Relaxed crystal structures

KMgP (P63/mmc), relaxed in r2SCAN+rVV10:
{"group": "P6_3/mmc", "cell": {"a": 4.342, "c": 9.933}, "sites": [["K", "2a", 0, 0, 0], ["Mg", "2d", "1/3", "2/3", 0.75], ["P", "2c", "1/3", "2/3", 0.25]]}

Li4Mg2CS2 (P-3m1), relaxed in r2SCAN+rVV10:
{"group": "P-3m1", "cell": {"a": 3.88, "c": 9.905}, "sites": [["C", "1a", 0, 0, 0], ["Mg", "2d", "1/3", "2/3", 0.0749], ["S", "2d", "1/3", "2/3", 0.3337], ["Li", "2c", 0, 0, 0.2357], ["Li", "2d", "1/3", "2/3", 0.5839]]}

LiMgN (R-3m), relaxed in r2SCAN+rVV10:
{"group": "R-3m", "cell": {"a": 3.442, "c": 18.046}, "sites": [["N", "3a", 0, 0, 0], ["N", "3b", 0, 0, 0.5], ["Mg", "6c", 0, 0, 0.3862], ["Li", "6c", 0, 0, 0.1444]]}

Li2Mg2PN (R-3m), relaxed in r2SCAN+rVV10:
{"group": "R-3m", "cell": {"a": 3.798, "c": 20.061}, "sites": [["N", "3a", 0, 0, 0], ["P", "3b", 0, 0, 0.5], ["Mg", "6c", 0, 0, 0.3777], ["Li", "6c", 0, 0, 0.1293]]}

Li2Mg2PN (R-3m), relaxed in r2SCAN+rVV10:
{"group": "R-3m", "cell": {"a": 3.946, "c": 18.982}, "sites": [["P", "3a", 0, 0, 0], ["N", "3b", 0, 0, 0.5], ["Mg", "6c", 0, 0, 0.3943], ["Li", "6c", 0, 0, 0.1483]]}

Li4Mg2ON2 (P3m1), relaxed in r2SCAN+rVV10:
{"group": "P3m1", "cell": {"a": 3.401, "c": 8.77}, "sites": [["N", "1a", 0, 0, 0], ["Mg", "1b", "1/3", "2/3", 0.1278], ["Li", "1a", 0, 0, 0.3259], ["N", "1b", "1/3", "2/3", 0.3575], ["Li", "1c", "2/3", "1/3", 0.4198], ["Li", "1b", "1/3", "2/3", 0.5762], ["O", "1c", "2/3", "1/3", 0.68], ["Li", "1a", 0, 0, 0.7152], ["Mg", "1c", "2/3", "1/3", 0.9082]]}

Li4Mg2ON2 (R3m), relaxed in r2SCAN+rVV10:
{"group": "R3m", "cell": {"a": 3.415, "c": 28.885}, "sites": [["N", "3a", 0, 0, 0], ["Mg", "3a", 0, 0, 0.3666], ["N", "3a", 0, 0, 0.4386], ["Li", "3a", 0, 0, 0.5055], ["O", "3a", 0, 0, 0.5666], ["Mg", "3a", 0, 0, 0.6334], ["Li", "3a", 0, 0, 0.0932], ["Li", "3a", 0, 0, 0.7818], ["Li", "3a", 0, 0, 0.9021]]}

LiCuMg2N2 (R3m), relaxed in r2SCAN:
{"group": "R3m", "cell": {"a": 3.496, "c": 18.408}, "sites": [["N", "3a", 0, 0, 0], ["N", "3a", 0, 0, 0.5061], ["Mg", "3a", 0, 0, 0.3915], ["Mg", "3a", 0, 0, 0.6203], ["Cu", "3a", 0, 0, 0.1549], ["Li", "3a", 0, 0, 0.8692]]}

Li4Mg2ON2 (P-3m1), relaxed in r2SCAN:
{"group": "P-3m1", "cell": {"a": 3.476, "c": 8.4}, "sites": [["O", "1a", 0, 0, 0], ["N", "2d", "1/3", "2/3", 0.3323], ["Li", "2d", "1/3", "2/3", 0.0794], ["Li", "2c", 0, 0, 0.2242], ["Mg", "2d", "1/3", "2/3", 0.6033]]}

LiMgN (R-3m), relaxed in r2SCAN:
{"group": "R-3m", "cell": {"a": 3.463, "c": 35.795}, "sites": [["N", "3a", 0, 0, 0], ["N", "6c", 0, 0, 0.249], ["N", "3b", 0, 0, 0.5], ["Li", "6c", 0, 0, 0.0696], ["Li", "6c", 0, 0, 0.1781], ["Mg", "6c", 0, 0, 0.3068], ["Mg", "6c", 0, 0, 0.4427]]}
